Relaxed structures: ZnGeO3

In ZnGeO3, one Ge atom in 8 was replaced by Ti, Mo or Ru. All runs used one cell of 40 atoms, in which the atoms and the lattice relaxed.

Ti substituting for Ge in ZnGeO3 (Pnma), 1 in 8, relaxed in HSE06:
40
Lattice="-5.0867 0.0109 -4.9984 5.0943 -0.0111 -5.006 0.016 -7.324 -0.0001" pbc="T T T"
O 0.281 -1.879 -9.439
O -0.978 -6.882 -8.405
O -0.981 -4.13 -8.443
Zn 0.213 -5.481 -7.509
Zn -0.184 -1.841 -7.475
O -2.838 -5.479 -6.937
O 2.286 -5.492 -6.928
O 0.982 -3.235 -6.58
O 0.949 -0.423 -6.595
O 3.491 -0.437 -5.962
O -1.551 -3.225 -5.932
O 3.533 -3.206 -5.943
O -1.58 -0.425 -5.91
O -0.281 -5.49 -5.556
Zn -2.331 -5.483 -4.985
Zn 2.752 -5.483 -4.973
Ge 0.012 -3.662 -5.002
Zn -2.728 -1.841 -5.032
Zn 2.355 -1.841 -5.02
Ge 0.004 0 -5.002
O 0.304 -1.834 -4.448
O 1.604 -6.899 -4.094
O -3.509 -4.118 -4.061
O 1.574 -4.099 -4.073
O -3.467 -6.887 -4.043
O -0.925 -6.902 -3.41
O -0.958 -4.089 -3.424
O -2.263 -1.832 -3.077
O 2.862 -1.845 -3.067
Zn 0.208 -5.484 -2.53
Ge -2.535 -3.657 -2.499
Ge 2.555 -3.668 -2.503
Zn -0.189 -1.843 -2.495
Ge -2.543 0.005 -2.499
Ge 2.547 -0.006 -2.503
O 1.005 -3.194 -1.562
O 1.002 -0.442 -1.599
O -0.258 -5.445 -0.566
Ge 0.008 -3.662 0
Ti 0 0 0

Ti substituting for Ge in ZnGeO3 (Pnma), 1 in 8, relaxed in PBEsol:
40
Lattice="-5.0857 0.0111 -5.0125 5.0967 -0.0112 -5.0236 0.0162 -7.352 0" pbc="T T T"
O 0.303 -1.885 -9.46
O -0.973 -4.169 -8.463
O -0.964 -6.902 -8.424
Zn 0.217 -5.508 -7.53
Zn -0.182 -1.846 -7.507
O -2.864 -5.499 -6.947
O 2.265 -5.515 -6.936
O 0.972 -3.236 -6.617
O 0.937 -0.432 -6.632
O 3.526 -3.2 -5.953
O 3.487 -0.448 -5.97
O -1.559 -3.223 -5.938
O -1.593 -0.436 -5.915
O -0.308 -5.512 -5.585
Zn -2.331 -5.509 -5.003
Zn 2.767 -5.506 -4.989
Ge 0.014 -3.676 -5.018
Zn -2.74 -1.846 -5.048
Zn 2.358 -1.843 -5.033
Ge 0.006 0 -5.018
O 0.335 -1.84 -4.451
O -3.459 -6.904 -4.066
O 1.621 -6.916 -4.122
O -3.499 -4.152 -4.084
O 1.586 -4.129 -4.099
O -0.909 -6.92 -3.404
O -0.945 -4.116 -3.419
O 2.891 -1.853 -3.089
O -2.238 -1.837 -3.101
Zn 0.209 -5.506 -2.529
Ge -2.535 -3.67 -2.506
Ge 2.556 -3.682 -2.512
Zn -0.19 -1.844 -2.506
Ge -2.543 0.006 -2.506
Ge 2.548 -0.006 -2.512
O 1 -3.183 -1.573
O 0.991 -0.45 -1.612
O -0.276 -5.467 -0.577
Ge 0.008 -3.676 0
Ti 0 0 0

Ti substituting for Ge in ZnGeO3 (Pnma), 1 in 8, relaxed in r2SCAN:
40
Lattice="-5.0887 0.012 -5.0005 5.0967 -0.0123 -5.0085 0.0177 -7.3322 -0.0002" pbc="T T T"
O 0.289 -1.885 -9.434
O -0.974 -6.883 -8.402
O -0.98 -4.144 -8.445
Zn 0.218 -5.488 -7.514
Zn -0.187 -1.843 -7.478
O -2.847 -5.484 -6.933
O 2.283 -5.499 -6.923
O 0.981 -3.234 -6.588
O 0.944 -0.427 -6.604
O 3.486 -0.445 -5.962
O -1.552 -3.222 -5.931
O 3.534 -3.201 -5.944
O -1.586 -0.431 -5.908
O -0.287 -5.496 -5.565
Zn -2.327 -5.489 -4.986
Zn 2.762 -5.49 -4.973
Ge 0.013 -3.666 -5.005
Zn -2.736 -1.842 -5.037
Zn 2.353 -1.843 -5.024
Ge 0.004 0 -5.005
O 0.313 -1.836 -4.444
O 1.611 -6.902 -4.102
O -3.508 -4.131 -4.066
O 1.578 -4.11 -4.079
O -3.46 -6.888 -4.048
O -0.918 -6.905 -3.405
O -0.955 -4.098 -3.421
O -2.257 -1.833 -3.086
O 2.872 -1.848 -3.076
Zn 0.213 -5.49 -2.531
Ge -2.535 -3.66 -2.5
Ge 2.557 -3.672 -2.504
Zn -0.192 -1.844 -2.496
Ge -2.544 0.006 -2.5
Ge 2.548 -0.006 -2.504
O 1.005 -3.189 -1.564
O 1 -0.45 -1.608
O -0.263 -5.448 -0.575
Ge 0.009 -3.666 0
Ti 0 0 0

Ti substituting for Ge in ZnGeO3 (Pnma), 1 in 8, relaxed in r2SCAN+D3(BJ)-ATM:
40
Lattice="-5.0808 0.012 -4.9904 5.0889 -0.0123 -4.9985 0.0177 -7.316 -0.0002" pbc="T T T"
O 0.289 -1.881 -9.414
O -0.972 -6.866 -8.384
O -0.977 -4.134 -8.427
Zn 0.221 -5.476 -7.5
Zn -0.19 -1.839 -7.461
O -2.841 -5.472 -6.918
O 2.28 -5.487 -6.908
O 0.979 -3.226 -6.574
O 0.942 -0.427 -6.591
O -1.551 -3.214 -5.919
O 3.528 -3.194 -5.931
O -1.583 -0.43 -5.896
O 3.48 -0.445 -5.949
O -0.285 -5.484 -5.555
Zn -2.32 -5.477 -4.974
Zn 2.761 -5.478 -4.961
Ge 0.013 -3.658 -4.995
Zn -2.735 -1.838 -5.028
Zn 2.346 -1.839 -5.015
Ge 0.004 0 -4.994
O 0.311 -1.832 -4.434
O 1.609 -6.886 -4.093
O -3.502 -4.123 -4.058
O 1.576 -4.102 -4.071
O -3.454 -6.871 -4.04
O -0.916 -6.89 -3.398
O -0.953 -4.09 -3.415
O -2.255 -1.829 -3.081
O 2.867 -1.844 -3.071
Zn 0.216 -5.478 -2.528
Ge -2.532 -3.652 -2.495
Ge 2.553 -3.664 -2.499
Zn -0.196 -1.84 -2.489
Ge -2.54 0.006 -2.495
Ge 2.544 -0.006 -2.499
O 1.003 -3.182 -1.562
O 0.998 -0.45 -1.605
O -0.263 -5.436 -0.575
Ge 0.009 -3.658 0
Ti 0 0 0

Mo substituting for Ge in ZnGeO3 (Pnma), 1 in 8, spin-polarized, relaxed in HSE06:
40
Lattice="-5.1021 0.0439 -5.0186 5.0978 -0.0414 -5.0144 0.0622 -7.3707 0.0018" pbc="T T T"
O 0.348 -1.937 -9.437
O -0.976 -4.123 -8.456
O -0.963 -6.843 -8.402
Zn 0.233 -5.464 -7.508
Zn -0.173 -1.87 -7.49
O -2.842 -5.505 -6.958
O 2.303 -5.529 -6.951
O 1.001 -3.268 -6.591
O 0.919 -0.414 -6.638
O 3.569 -3.218 -5.967
O 3.428 -0.457 -5.961
O -1.539 -3.247 -5.946
O -1.589 -0.42 -5.92
O -0.261 -5.516 -5.556
Zn -2.305 -5.476 -5.013
Zn 2.753 -5.512 -4.993
Ge 0.029 -3.684 -5.016
Zn -2.695 -1.856 -5.039
Zn 2.363 -1.892 -5.018
Ge -0.002 0.001 -5.016
O 0.319 -1.852 -4.476
O -3.37 -6.911 -4.07
O 1.647 -6.948 -4.111
O -3.511 -4.15 -4.064
O 1.597 -4.121 -4.085
O -0.861 -6.954 -3.393
O -0.943 -4.1 -3.44
O 2.9 -1.864 -3.073
O -2.245 -1.839 -3.08
Zn 0.231 -5.498 -2.541
Ge -2.52 -3.663 -2.508
Ge 2.58 -3.706 -2.506
Zn -0.175 -1.904 -2.523
Ge -2.551 0.022 -2.509
Ge 2.549 -0.021 -2.507
O 1.034 -3.245 -1.576
O 1.021 -0.525 -1.629
O -0.29 -5.432 -0.595
Ge 0.031 -3.685 0.001
Mo 0 0 0

Mo substituting for Ge in ZnGeO3 (Pnma), 1 in 8, spin-polarized, relaxed in PBEsol:
40
Lattice="-5.1042 0.0427 -5.038 5.0997 -0.0398 -5.0335 0.06 -7.3996 0.002" pbc="T T T"
O 0.364 -1.928 -9.465
O -0.969 -4.162 -8.482
O -0.945 -6.867 -8.435
Zn 0.234 -5.489 -7.533
Zn -0.174 -1.873 -7.524
O 2.275 -5.551 -6.966
O -2.87 -5.526 -6.976
O 0.902 -0.418 -6.68
O 0.986 -3.268 -6.634
O -1.552 -3.248 -5.956
O 3.56 -3.216 -5.977
O 3.423 -0.468 -5.966
O -1.606 -0.434 -5.932
O -0.293 -5.54 -5.588
Zn -2.702 -1.866 -5.053
Zn -2.311 -5.5 -5.04
Zn 2.757 -5.531 -5.016
Ge 0.028 -3.698 -5.035
Zn 2.366 -1.897 -5.03
Ge -0.002 0.001 -5.036
O 0.348 -1.857 -4.481
O 1.661 -6.963 -4.138
O -3.367 -6.929 -4.104
O -3.505 -4.181 -4.093
O 1.608 -4.149 -4.114
O -0.847 -6.978 -3.389
O -0.93 -4.129 -3.436
O 2.926 -1.871 -3.093
O -2.22 -1.846 -3.104
Zn 0.23 -5.524 -2.546
Ge -2.522 -3.678 -2.518
Ge 2.58 -3.72 -2.516
Zn -0.178 -1.907 -2.536
Ge -2.552 0.021 -2.519
Ge 2.55 -0.02 -2.517
O 1.024 -3.235 -1.587
O 1.001 -0.53 -1.634
O -0.308 -5.468 -0.605
Ge 0.03 -3.7 0.001
Mo 0 0 0

Mo substituting for Ge in ZnGeO3 (Pnma), 1 in 8, spin-polarized, relaxed in r2SCAN:
40
Lattice="-5.1043 0.046 -5.0225 5.0987 -0.0435 -5.017 0.0652 -7.3815 0.0018" pbc="T T T"
O 0.358 -1.943 -9.434
O -0.975 -4.136 -8.458
O -0.958 -6.844 -8.4
Zn 0.238 -5.471 -7.514
Zn -0.175 -1.872 -7.495
O -2.851 -5.512 -6.956
O 2.298 -5.538 -6.948
O 0.998 -3.267 -6.601
O 0.911 -0.417 -6.649
O 3.569 -3.214 -5.968
O 3.421 -0.466 -5.962
O -1.542 -3.246 -5.946
O -1.596 -0.425 -5.918
O -0.268 -5.525 -5.565
Zn -2.301 -5.483 -5.017
Zn 2.761 -5.519 -4.994
Ge 0.03 -3.689 -5.019
Zn -2.701 -1.86 -5.043
Zn 2.361 -1.896 -5.021
Ge -0.003 0.001 -5.02
O 0.327 -1.854 -4.472
O 1.656 -6.954 -4.12
O -3.361 -6.913 -4.076
O -3.51 -4.165 -4.07
O 1.602 -4.133 -4.092
O -0.852 -6.962 -3.389
O -0.938 -4.112 -3.437
O 2.91 -1.867 -3.081
O -2.238 -1.841 -3.09
Zn 0.235 -5.507 -2.542
Ge -2.52 -3.668 -2.51
Ge 2.582 -3.713 -2.508
Zn -0.178 -1.908 -2.524
Ge -2.552 0.023 -2.511
Ge 2.549 -0.022 -2.508
O 1.034 -3.243 -1.579
O 1.018 -0.535 -1.638
O -0.298 -5.436 -0.604
Ge 0.033 -3.691 0.001
Mo 0 0 0

Mo substituting for Ge in ZnGeO3 (Pnma), 1 in 8, spin-polarized, relaxed in r2SCAN+D3(BJ)-ATM:
40
Lattice="-5.0969 0.0458 -5.0126 5.0911 -0.0433 -5.0068 0.065 -7.3649 0.0018" pbc="T T T"
O 0.357 -1.939 -9.413
O -0.956 -6.828 -8.382
O -0.973 -4.127 -8.442
Zn 0.241 -5.459 -7.501
Zn -0.179 -1.867 -7.478
O -2.846 -5.5 -6.941
O 2.295 -5.525 -6.933
O 0.996 -3.259 -6.587
O 0.909 -0.416 -6.636
O 3.564 -3.206 -5.956
O -1.54 -3.239 -5.934
O 3.414 -0.465 -5.949
O -1.594 -0.425 -5.907
O -0.266 -5.513 -5.555
Zn -2.295 -5.471 -5.005
Zn 2.76 -5.507 -4.983
Ge 0.03 -3.681 -5.009
Zn -2.701 -1.855 -5.035
Zn 2.354 -1.892 -5.012
Ge -0.003 0.001 -5.01
O 0.325 -1.85 -4.463
O -3.355 -6.897 -4.069
O 1.653 -6.937 -4.111
O -3.505 -4.157 -4.062
O 1.599 -4.124 -4.084
O -0.85 -6.946 -3.381
O -0.937 -4.104 -3.431
O 2.905 -1.863 -3.076
O -2.236 -1.837 -3.085
Zn 0.238 -5.495 -2.539
Ge -2.516 -3.66 -2.505
Ge 2.578 -3.704 -2.503
Zn -0.182 -1.903 -2.517
Ge -2.548 0.023 -2.506
Ge 2.546 -0.022 -2.503
O 1.032 -3.236 -1.576
O 1.015 -0.535 -1.635
O -0.298 -5.424 -0.605
Ge 0.032 -3.682 0.001
Mo 0 0 0

Ru substituting for Ge in ZnGeO3 (Pnma), 1 in 8, spin-polarized, relaxed in HSE06:
40
Lattice="-5.1024 0.0235 -5.0244 5.0759 -0.0271 -4.9978 0.0368 -7.3421 -0.0026" pbc="T T T"
O 0.33 -1.896 -9.438
O -0.961 -6.858 -8.404
O -0.99 -4.109 -8.445
Zn 0.216 -5.469 -7.518
Zn -0.199 -1.85 -7.485
O -2.856 -5.501 -6.963
O 2.263 -5.501 -6.946
O 0.974 -3.244 -6.583
O 0.913 -0.418 -6.613
O -1.567 -3.239 -5.945
O 3.538 -3.219 -5.945
O 3.412 -0.47 -5.95
O -1.601 -0.43 -5.932
O -0.284 -5.502 -5.562
Zn -2.332 -5.476 -5.013
Zn 2.724 -5.503 -4.997
Ge 0.005 -3.673 -5.012
Zn 2.342 -1.87 -5.012
Zn -2.714 -1.842 -5.028
Ge -0.013 -0.002 -5.011
O 0.294 -1.844 -4.463
O -3.402 -6.876 -4.075
O 1.611 -6.916 -4.093
O -3.528 -4.126 -4.08
O 1.578 -4.107 -4.08
O -0.902 -6.928 -3.412
O -0.964 -4.102 -3.442
O -2.252 -1.845 -3.078
O 2.866 -1.844 -3.062
Zn 0.21 -5.495 -2.539
Ge -2.533 -3.659 -2.514
Ge 2.556 -3.685 -2.5
Zn -0.206 -1.877 -2.507
Ge -2.551 0.012 -2.512
Ge 2.538 -0.014 -2.499
O 1.001 -3.236 -1.579
O 0.971 -0.487 -1.621
O -0.32 -5.45 -0.586
Ge 0.018 -3.671 -0.001
Ru 0 0 0

Ru substituting for Ge in ZnGeO3 (Pnma), 1 in 8, spin-polarized, relaxed in PBEsol:
40
Lattice="-5.1014 0.0255 -5.0423 5.0764 -0.0281 -5.0172 0.0389 -7.3707 -0.0019" pbc="T T T"
O 0.361 -1.897 -9.465
O -0.978 -4.141 -8.465
O -0.942 -6.875 -8.423
Zn 0.218 -5.491 -7.542
Zn -0.197 -1.855 -7.524
O -2.882 -5.52 -6.977
O 2.237 -5.522 -6.96
O 0.899 -0.429 -6.653
O 0.964 -3.242 -6.621
O -1.577 -3.239 -5.953
O 3.532 -3.215 -5.957
O 3.405 -0.481 -5.956
O -1.614 -0.441 -5.94
O -0.309 -5.523 -5.594
Zn -2.33 -5.497 -5.037
Zn 2.731 -5.526 -5.019
Ge 0.007 -3.687 -5.031
Zn 2.344 -1.876 -5.024
Zn -2.717 -1.847 -5.042
Ge -0.012 -0.001 -5.03
O 0.323 -1.85 -4.467
O -3.391 -6.892 -4.106
O 1.628 -6.933 -4.121
O -3.518 -4.159 -4.105
O 1.591 -4.135 -4.109
O -0.885 -6.945 -3.409
O -0.95 -4.132 -3.44
O -2.224 -1.851 -3.101
O 2.896 -1.853 -3.085
Zn 0.211 -5.518 -2.537
Ge -2.531 -3.673 -2.522
Ge 2.558 -3.699 -2.51
Zn -0.205 -1.882 -2.519
Ge -2.551 0.013 -2.521
Ge 2.538 -0.014 -2.509
O 0.992 -3.232 -1.596
O 0.956 -0.498 -1.639
O -0.347 -5.477 -0.596
Ge 0.019 -3.685 -0.001
Ru 0 0 0

Ru substituting for Ge in ZnGeO3 (Pnma), 1 in 8, spin-polarized, relaxed in r2SCAN:
40
Lattice="-5.1057 0.0264 -5.0301 5.0773 -0.0303 -5.0015 0.0413 -7.3522 -0.0028" pbc="T T T"
O 0.344 -1.904 -9.439
O -0.956 -6.855 -8.399
O -0.988 -4.12 -8.449
Zn 0.222 -5.474 -7.526
Zn -0.202 -1.853 -7.493
O -2.866 -5.508 -6.963
O 2.258 -5.509 -6.945
O 0.972 -3.243 -6.593
O 0.905 -0.423 -6.626
O 3.402 -0.477 -5.951
O -1.57 -3.238 -5.946
O 3.54 -3.214 -5.947
O -1.607 -0.434 -5.932
O -0.289 -5.509 -5.574
Zn -2.327 -5.481 -5.02
Zn 2.731 -5.513 -5
Ge 0.006 -3.678 -5.017
Zn 2.34 -1.875 -5.015
Zn -2.718 -1.843 -5.034
Ge -0.014 -0.002 -5.016
O 0.302 -1.847 -4.461
O -3.39 -6.879 -4.083
O 1.62 -6.922 -4.103
O -3.527 -4.142 -4.087
O 1.583 -4.118 -4.088
O -0.892 -6.933 -3.408
O -0.959 -4.113 -3.441
O -2.246 -1.848 -3.089
O 2.879 -1.848 -3.072
Zn 0.215 -5.503 -2.541
Ge -2.532 -3.663 -2.516
Ge 2.559 -3.691 -2.502
Zn -0.209 -1.882 -2.508
Ge -2.553 0.013 -2.515
Ge 2.539 -0.015 -2.501
O 1.001 -3.236 -1.585
O 0.969 -0.501 -1.635
O -0.331 -5.452 -0.596
Ge 0.021 -3.676 -0.001
Ru 0 0 0

Ru substituting for Ge in ZnGeO3 (Pnma), 1 in 8, spin-polarized, relaxed in r2SCAN+D3(BJ)-ATM:
40
Lattice="-5.0981 0.0263 -5.02 5.0699 -0.03 -4.9916 0.0411 -7.3363 -0.0027" pbc="T T T"
O 0.343 -1.9 -9.418
O -0.955 -6.838 -8.382
O -0.986 -4.111 -8.433
Zn 0.225 -5.462 -7.512
Zn -0.205 -1.849 -7.477
O -2.861 -5.496 -6.948
O 2.256 -5.497 -6.93
O 0.971 -3.235 -6.58
O 0.904 -0.422 -6.613
O -1.568 -3.23 -5.934
O 3.535 -3.207 -5.935
O 3.397 -0.477 -5.939
O -1.605 -0.434 -5.92
O -0.288 -5.497 -5.563
Zn -2.32 -5.469 -5.008
Zn 2.73 -5.501 -4.988
Ge 0.006 -3.67 -5.007
Zn 2.333 -1.871 -5.006
Zn -2.717 -1.839 -5.026
Ge -0.014 -0.002 -5.006
O 0.301 -1.843 -4.451
O -3.384 -6.863 -4.076
O 1.618 -6.906 -4.094
O -3.522 -4.133 -4.079
O 1.581 -4.11 -4.08
O -0.891 -6.918 -3.401
O -0.958 -4.105 -3.434
O -2.243 -1.843 -3.084
O 2.874 -1.844 -3.067
Zn 0.218 -5.491 -2.538
Ge -2.528 -3.655 -2.511
Ge 2.555 -3.683 -2.497
Zn -0.212 -1.878 -2.502
Ge -2.549 0.013 -2.51
Ge 2.535 -0.015 -2.496
O 0.999 -3.229 -1.582
O 0.968 -0.502 -1.632
O -0.33 -5.44 -0.596
Ge 0.021 -3.668 -0.001
Ru 0 0 0
